Relaxed structures from a DFT study of the aqueous equilibrium [TiO(H2O)5]²⁺ + NH3 ⇌ [TiO(NH3)(H2O)4]²⁺ + H2O

They can include metastable forms and fragments. Learned potentials proposed many of the starting structures.

A dissolved species (11 H, 1 N, 5 O and 1 Ti atoms, charge +2, singlet), relaxed in B3LYP-D4 in a continuum of water:
18
pbc="F F F"
Ti 0.206 0.538 -0.17
N 1.552 -0.954 -0.968
H 2.501 -0.831 -0.602
H 1.618 -0.888 -1.988
H 1.27 -1.915 -0.749
O -0.91 0.332 -1.888
O -1.376 1.522 0.783
O 1.121 0.201 1.652
O -1.05 -1.321 0.43
O 1.045 1.852 -0.61
H -0.619 -2.119 0.777
H 1.683 0.864 2.087
H -0.995 1.03 -2.559
H -1.277 2.45 1.054
H -1.868 -1.223 0.943
H 0.721 -0.356 2.342
H -1.953 1.089 1.436
H -1.669 -0.271 -1.97

A dissolved species (13 H, 1 N, 6 O and 1 Ti atoms, charge +2, singlet), relaxed in B3LYP-D4 in a continuum of water:
21
pbc="F F F"
Ti -0.517 0.077 0.132
N -0.186 2.213 0.534
H -0.767 2.799 -0.072
H 0.786 2.507 0.393
H -0.433 2.45 1.498
O -2.102 0.151 0.495
O -0.351 -1.93 1.052
O 0.391 0.241 2.104
O -0.912 -1.362 -1.518
O 1.646 -0.309 -0.428
O -0.476 1.105 -1.789
H -0.182 -1.975 -1.712
H 0.273 1.677 -2.025
H 2.237 -0.811 0.156
H 1.905 -0.535 -1.335
H -1.69 -1.922 -1.36
H -1.158 -2.464 0.965
H 0.37 -2.482 0.705
H 0.524 -0.632 2.51
H -0.582 0.474 -2.521
H 1.226 0.727 2.216

A dissolved species (9 H, 1 N, 4 O and 1 Ti atoms, charge +2, singlet), relaxed in B3LYP-D4 in a continuum of water:
15
pbc="F F F"
Ti -0.436 0.022 0.16
N 1.281 1.009 0.967
H 1.203 2.03 0.91
H 2.139 0.748 0.468
H 1.427 0.774 1.955
O -1.636 0.584 1.066
O 0.197 -1.628 1.186
O -0.395 1.403 -1.348
O -1.257 -1.297 -1.216
H -0.364 -2.093 1.832
H 0.847 -2.264 0.837
H -0.634 2.336 -1.209
H 0.232 1.363 -2.093
H -0.717 -1.999 -1.623
H -1.886 -0.988 -1.892

A dissolved species (11 H, 1 N, 5 O and 1 Ti atoms, charge +2, singlet), relaxed in B3LYP-D4 in a continuum of water:
18
pbc="F F F"
Ti 0.252 0.38 0.354
N -0.126 -1.383 1.506
H 0.421 -2.191 1.191
H 0.111 -1.224 2.491
H -1.114 -1.653 1.476
O 1.975 0.52 0.761
O 0.474 1.747 -1.223
O -0.515 1.422 1.568
O -1.679 0.102 -0.512
O 0.687 -1.117 -1.131
H 2.777 0.176 0.333
H -0.137 1.732 -1.98
H 1.365 1.92 -1.575
H -1.438 1.588 1.824
H -2.4 0.715 -0.287
H -1.812 -0.173 -1.434
H 0.015 -1.754 -1.428
H 1.143 -0.808 -1.933

A dissolved species with 12 outer waters (35 H, 1 N, 17 O and 1 Ti atoms, charge +2, singlet), relaxed in B3LYP-D4 in a continuum of water:
54
pbc="F F F"
Ti 1.494 0.359 -0.124
N 2.585 -1.404 -0.763
H 3.349 -1.625 -0.117
H 3.014 -1.242 -1.678
H 2.001 -2.249 -0.847
O 0.545 0.422 -1.909
O 0.073 1.604 0.723
O 2.058 -0.12 1.806
O -0.278 -1.387 0.28
O 2.647 1.471 -0.448
H -0.099 -2.245 -0.183
H 2.085 0.688 2.395
H 0.84 1.131 -2.57
H -0.361 2.258 0.101
H -1.234 -1.179 0.162
H 1.549 -0.832 2.284
H -0.664 1.279 1.31
H -0.455 0.404 -1.957
O -2.138 1.11 2.125
H -2.541 2.003 1.951
H -2.169 0.967 3.082
O 0.542 -2.112 2.716
H 0.024 -1.889 1.899
H -0.056 -1.984 3.468
O -0.705 -5.464 -2.379
H -1.607 -5.655 -2.077
H -0.821 -5.097 -3.27
O 1.287 2.299 -3.564
H 1.585 3.016 -2.948
H 0.524 2.663 -4.037
O 0.648 -3.687 -0.73
H 0.158 -4.325 -1.296
H 0.879 -4.157 0.106
O 1.395 -4.59 1.78
H 0.895 -5.321 2.173
H 1.08 -3.782 2.246
O -2.081 0.716 -2.022
H -2.526 0.216 -1.292
H -2.563 0.513 -2.838
O 1.895 2.243 2.989
H 1.51 2.3 3.877
H 1.163 2.455 2.38
O -2.901 -0.593 0.177
H -2.797 -0.016 0.975
H -3.665 -1.166 0.336
O -1.355 3.116 -0.916
H -0.937 3.741 -1.528
H -1.69 2.367 -1.465
O -3.085 3.478 1.235
H -2.861 4.27 1.746
H -2.501 3.507 0.443
O 2.255 3.951 -1.613
H 2.435 3.144 -1.079
H 1.575 4.431 -1.116

A dissolved species with 12 outer waters (35 H, 1 N, 17 O and 1 Ti atoms, charge +2, singlet), relaxed in B3LYP-D4 in a continuum of water:
54
pbc="F F F"
Ti 0.515 0.322 -0.617
N 1.57 -1.358 -1.516
H 2.173 -1.878 -0.864
H 2.162 -1.053 -2.292
H 0.901 -2.031 -1.899
O -0.838 0.2 -2.105
O -0.797 1.457 0.491
O 1.587 0.087 1.104
O -0.695 -1.462 0.164
O 1.479 1.48 -1.298
H -0.203 -2.156 0.663
H 2.584 0.009 1.092
H -0.853 0.856 -2.871
H -1.146 2.319 0.138
H -1.439 -1.16 0.74
H 1.238 -0.369 1.92
H -1.54 0.972 0.957
H -1.749 -0.213 -2.008
O 0.395 3.789 -2.418
H -0.324 3.937 -1.769
H 0.908 3.052 -2.018
O 0.66 -1.207 3.26
H 0.715 -2.088 2.81
H 1.314 -1.238 3.976
O -3.248 -0.854 -1.986
H -3.829 -0.654 -1.216
H -3.192 -1.822 -2.013
O -0.792 1.957 -4.049
H -1.676 2.243 -4.324
H -0.405 2.728 -3.557
O 4.197 1.039 -1.522
H 4.682 1.876 -1.591
H 3.244 1.292 -1.505
O 0.853 -3.271 1.545
H 0.663 -4.214 1.659
H 1.776 -3.206 1.192
O -1.953 -0.844 4.143
H -1.966 -0.14 4.81
H -1.001 -0.964 3.914
O -1.669 3.8 -0.488
H -1.706 4.51 0.173
H -2.562 3.763 -0.869
O 4.196 -0.229 0.854
H 4.808 0.15 1.502
H 4.338 0.265 0.001
O -2.56 -0.128 1.601
H -3.485 -0.195 1.278
H -2.517 -0.343 2.565
O -4.917 -0.296 0.199
H -5.56 -0.999 0.384
H -5.447 0.513 0.117
O 3.319 -2.81 0.498
H 3.78 -1.962 0.697
H 4.012 -3.469 0.348

A dissolved species with 12 outer waters (35 H, 1 N, 17 O and 1 Ti atoms, charge +2, singlet), relaxed in B3LYP-D4 in a continuum of water:
54
pbc="F F F"
Ti 0.553 0.622 1.663
N 0.1 -1.145 2.848
H -0.637 -1.729 2.44
H 0.923 -1.741 2.958
H -0.212 -0.882 3.786
O 2.003 1.09 2.596
O 1.035 1.95 0.123
O -0.712 1.536 2.5
O -0.931 -0.009 0.241
O 1.677 -0.85 0.627
H 2.945 0.844 2.373
H 1.041 1.58 -0.808
H 1.926 2.405 0.206
H -1.714 1.526 2.532
H -1.668 0.633 0.05
H -0.655 -0.385 -0.638
H 1.295 -1.699 0.275
H 2.413 -0.559 0.038
O 3.65 0.262 -0.962
H 2.942 0.51 -1.606
H 4.281 -0.279 -1.459
O -0.273 -1.18 -2.108
H 0.059 -2.006 -1.695
H -1.113 -1.409 -2.569
O 3.488 2.943 0.091
H 3.841 2.157 -0.372
H 3.576 3.672 -0.542
O -1.071 3.821 -0.152
H -0.907 4.345 -0.95
H -0.279 3.249 -0.054
O 4.5 0.437 1.852
H 4.34 0.317 0.897
H 4.761 -0.439 2.174
O 1.365 0.93 -2.304
H 1.245 1.471 -3.098
H 0.763 0.147 -2.391
O -2.853 1.797 -0.229
H -3.396 1.746 -1.029
H -2.297 2.617 -0.308
O 0.497 -3.073 -0.266
H -0.389 -3.073 0.188
H 0.877 -3.957 -0.152
O -1.942 -2.626 0.823
H -2.585 -2.946 0.143
H -1.83 -1.673 0.633
O -2.71 -1.81 -3.245
H -2.679 -2.244 -4.113
H -3.266 -1.025 -3.378
O -3.36 1.57 2.443
H -3.75 0.713 2.67
H -3.397 1.622 1.459
O -3.581 -3.497 -1.197
H -3.357 -2.9 -1.947
H -4.533 -3.379 -1.054

A dissolved species with 12 outer waters (35 H, 1 N, 17 O and 1 Ti atoms, charge +2, singlet), relaxed in B3LYP-D4 in a continuum of water:
54
pbc="F F F"
Ti 0.7 0.557 0.109
N 0.138 -0.865 1.648
H -0.132 -1.766 1.247
H 0.914 -1.04 2.298
H -0.655 -0.531 2.202
O 2.419 0.289 0.383
O 1.01 1.517 -1.687
O 0.352 1.952 1.221
O -1.348 0.554 -0.35
O 0.646 -1.237 -1.095
H 3.036 -0.478 0.542
H 0.221 1.739 -2.278
H 1.653 1.007 -2.245
H -0.581 2.147 1.494
H -1.948 0.942 0.341
H -1.775 -0.187 -0.855
H -0.233 -1.466 -1.499
H 1.3 -1.147 -1.831
O 2.574 -0.384 -2.824
H 3.458 -0.543 -2.402
H 2.683 -0.571 -3.768
O 4.945 -0.782 -1.513
H 5.555 -1.42 -1.914
H 4.774 -1.123 -0.614
O -1.879 -1.484 -1.945
H -2.454 -2.28 -1.841
H -1.996 -1.145 -2.862
O -2.366 0.176 3.915
H -1.513 0.133 4.376
H -2.585 -0.749 3.718
O -3.469 -3.695 -1.649
H -4.063 -3.64 -0.883
H -2.961 -4.509 -1.504
O -0.975 2.108 -3.292
H -1.346 1.289 -3.699
H -1.714 2.501 -2.802
O 2.723 -0.983 3.392
H 2.557 -0.008 3.457
H 2.949 -1.272 4.288
O -2.32 1.853 1.731
H -3.042 2.522 1.776
H -2.398 1.278 2.529
O -1.958 -0.246 -4.411
H -2.813 -0.151 -4.86
H -1.365 -0.625 -5.08
O 2.133 1.701 3.386
H 1.709 2.041 4.188
H 1.475 1.842 2.668
O 3.995 -1.717 1.107
H 3.659 -1.529 2.021
H 3.621 -2.581 0.874
O -4.34 3.718 1.856
H -4.016 4.632 1.83
H -4.953 3.656 1.106

A dissolved species with 12 outer waters (37 H, 1 N, 18 O and 1 Ti atoms, charge +2, singlet), relaxed in B3LYP-D4 in a continuum of water:
57
pbc="F F F"
Ti 0.323 1.484 -0.965
N 1.066 0.698 -2.898
H 2.054 0.937 -3.004
H 0.577 1.076 -3.715
H 1.001 -0.32 -2.968
O -1.379 1.265 -2.284
O -1.48 2.234 0.018
O 0.931 1.717 1.128
O -0.417 -0.53 -0.226
O 0.833 3.01 -1.314
H 0.168 -1.114 0.332
H 0.396 1.318 1.861
H -2.197 1.494 -1.817
H -1.423 3.071 0.539
H -1.273 -0.488 0.255
H 1.067 2.675 1.333
H -1.946 1.575 0.591
H -1.557 0.448 -2.828
O 2.24 0.513 -0.634
H 2.381 -0.432 -0.926
H 2.38 0.541 0.327
O -0.114 -2.405 -2.222
H -0.289 -3.235 -1.723
H -0.317 -1.706 -1.556
O -1.716 -0.903 -3.833
H -2.615 -1.242 -3.956
H -1.21 -1.614 -3.367
O 1.067 -2.324 1.065
H 1.892 -2.305 0.545
H 1.29 -2.091 1.999
O 2.517 -2.032 -1.367
H 3.231 -2.262 -1.981
H 1.672 -2.263 -1.821
O 1.353 -1.539 3.663
H 1.072 -2.23 4.317
H 2.224 -1.234 3.96
O -0.374 0.509 3.184
H -0.469 1.053 3.98
H 0.229 -0.238 3.434
O 1.281 4.422 1.098
H 0.347 4.652 1.293
H 1.262 4.201 0.144
O -0.286 -4.39 -0.271
H 0.132 -3.741 0.339
H -1.162 -4.563 0.105
O -0.498 0.833 -5.677
H -0.97 0.188 -5.108
H -1.09 1.599 -5.721
O -2.434 0.169 1.47
H -3.319 -0.051 1.798
H -1.829 0.21 2.251
O 0.562 -3.446 5.44
H 0.428 -4.31 5.017
H -0.291 -3.246 5.857
O -1.48 4.579 1.452
H -1.836 4.498 2.351
H -2.003 5.283 1.035

A dissolved species with 12 outer waters (37 H, 1 N, 18 O and 1 Ti atoms, charge +2, singlet), relaxed in B3LYP-D4 in a continuum of water:
57
pbc="F F F"
Ti -0.049 -0.671 -0.789
N 1.023 -2.14 -2.055
H 1.503 -1.659 -2.821
H 0.376 -2.803 -2.485
H 1.729 -2.686 -1.556
O -1.319 -1.182 -2.473
O -2.147 -0.18 -0.24
O 0.038 0.135 1.173
O -0.633 -2.613 0.232
O 0.285 0.771 -1.529
H 0.15 -3.05 0.658
H -0.442 -0.232 1.952
H -1.994 -0.476 -2.652
H -2.227 0.745 0.04
H -1.34 -2.522 0.914
H -0.146 1.116 1.181
H -2.485 -0.723 0.518
H -1.799 -2.04 -2.353
O 1.998 -0.894 -0.034
H 2.717 -0.757 -0.714
H 2.226 -0.252 0.691
O -1.84 2.264 3.468
H -1.315 2.551 2.684
H -1.534 2.819 4.201
O 2.231 3.24 0.672
H 2.708 4.066 0.839
H 2.409 3.003 -0.273
O 3.827 -0.258 -1.874
H 4.734 -0.222 -1.534
H 3.535 0.682 -1.938
O -2.138 -3.688 -1.858
H -1.623 -3.524 -1.037
H -3.045 -3.855 -1.56
O 2.549 2.197 -1.836
H 1.676 1.729 -1.818
H 2.53 2.766 -2.621
O -1.3 -0.384 3.504
H -1.504 0.582 3.623
H -0.797 -0.662 4.284
O -2.979 0.893 -3.081
H -2.624 1.614 -2.514
H -3.892 0.767 -2.782
O 1.776 -3.436 1.111
H 1.939 -3.441 2.066
H 2.064 -2.548 0.801
O -0.431 2.771 1.149
H -0.909 2.918 0.303
H 0.494 3.079 0.994
O -2.714 -1.862 1.79
H -2.352 -1.396 2.583
H -3.551 -2.276 2.046
O -1.572 2.744 -1.457
H -1.339 3.534 -1.967
H -0.824 2.111 -1.587
O 3.003 0.836 1.8
H 2.589 0.759 2.673
H 2.758 1.738 1.484
